Relaxed crystal structures

Al(OH)3 (Cm), relaxed in r2SCAN+rVV10:
{"group": "Cm", "cell": {"a": 4.826, "b": 8.89, "c": 5.078, "beta": 108.66}, "sites": [["Al", "4b", 0, 0.1627, 0], ["O", "2a", 0.0826, 0, 0.7943], ["O", "2a", 0.9101, 0, 0.2078], ["O", "4b", 0.1074, 0.3178, 0.7982], ["O", "4b", 0.4009, 0.1866, 0.228], ["H", "2a", 0.284, 0, 0.7933], ["H", "2a", 0.9906, 0, 0.4103], ["H", "4b", 0.0354, 0.394, 0.2259], ["H", "4b", 0.0359, 0.3091, 0.5957]]}

Al(OH)3 (P31m), relaxed in r2SCAN+rVV10:
{"group": "P31m", "cell": {"a": 5.124, "c": 4.543}, "sites": [["Al", "2b", "1/3", "2/3", 0], ["O", "3c", 0.3732, 0, 0.2165], ["O", "3c", 0.6091, 0, 0.7616], ["H", "3c", 0.4436, 0, 0.4159], ["H", "3c", 0.7583, 0, 0.6339]]}
